Relaxed structures: Zr3Mn2Au

One point defect at a time was put into Zr3Mn2Au: Zr vacancy (14-fold site); Mn-on-Zr antisite (13-fold site). The perfect cell has 24 atoms. Its lattice was held, and the atoms relaxed.

Zr3Mn2Au (P4/mmm), relaxed in r2SCAN:
{"group": "P4/mmm", "cell": {"a": 3.217, "c": 10.082}, "sites": [["Au", "1d", 0.5, 0.5, 0.5], ["Mn", "2h", 0.5, 0.5, 0.163], ["Zr", "1a", 0, 0, 0], ["Zr", "2g", 0, 0, 0.3079]]}

A neutral Zr vacancy (14-fold site) in Zr3Mn2Au (P4/mmm), 24-atom cell, spin-polarized, relaxed in r2SCAN:
{"group": "I4/mmm", "cell": {"a": 6.434, "c": 20.165}, "sites": [["Au", "8f", 0.25, 0.25, 0.25], ["Mn", "16m", 0.243, 0.243, 0.4219], ["Zr", "2b", 0, 0, 0.5], ["Zr", "4c", 0, 0.5, 0], ["Zr", "4e", 0, 0, 0.1562], ["Zr", "4e", 0, 0, 0.3384], ["Zr", "8g", 0, 0.5, 0.1588]]}

A neutral Zr vacancy (14-fold site) in Zr3Mn2Au (P4/mmm), 24-atom cell, spin-polarized, relaxed in PBEsol:
{"group": "I4/mmm", "cell": {"a": 6.322, "c": 20.221}, "sites": [["Au", "8f", 0.25, 0.25, 0.25], ["Mn", "16m", 0.2427, 0.2427, 0.4207], ["Zr", "2b", 0, 0, 0.5], ["Zr", "4c", 0, 0.5, 0], ["Zr", "4e", 0, 0, 0.1443], ["Zr", "4e", 0, 0, 0.3448], ["Zr", "8g", 0, 0.5, 0.1531]]}

A neutral Mn-on-Zr antisite (13-fold site) in Zr3Mn2Au (P4/mmm), 24-atom cell, spin-polarized, relaxed in r2SCAN:
{"group": "I4mm", "cell": {"a": 6.434, "c": 20.165}, "sites": [["Au", "8c", 0.2265, 0.2265, 0.2456], ["Mn", "2a", 0, 0, 0.1563], ["Mn", "8c", 0.2177, 0.2177, 0.9218], ["Mn", "8c", 0.231, 0.231, 0.5811], ["Zr", "2a", 0, 0, 0.0208], ["Zr", "2a", 0, 0, 0.348], ["Zr", "2a", 0, 0, 0.4967], ["Zr", "2a", 0, 0, 0.6672], ["Zr", "2a", 0, 0, 0.8248], ["Zr", "4b", 0, 0.5, 0.1598], ["Zr", "4b", 0, 0.5, 0.3377], ["Zr", "4b", 0, 0.5, 0.4987]]}

A neutral Mn-on-Zr antisite (13-fold site) in Zr3Mn2Au (P4/mmm), 24-atom cell, spin-polarized, relaxed in PBEsol:
{"group": "I4mm", "cell": {"a": 6.322, "c": 20.221}, "sites": [["Au", "8c", 0.2397, 0.2397, 0.2468], ["Mn", "2a", 0, 0, 0.1476], ["Mn", "8c", 0.2486, 0.2486, 0.082], ["Mn", "8c", 0.2494, 0.2494, 0.9209], ["Zr", "2a", 0, 0, 0.0024], ["Zr", "2a", 0, 0, 0.3478], ["Zr", "2a", 0, 0, 0.5001], ["Zr", "2a", 0, 0, 0.6537], ["Zr", "2a", 0, 0, 0.844], ["Zr", "4b", 0, 0.5, 0.0012], ["Zr", "4b", 0, 0.5, 0.1548], ["Zr", "4b", 0, 0.5, 0.3469]]}
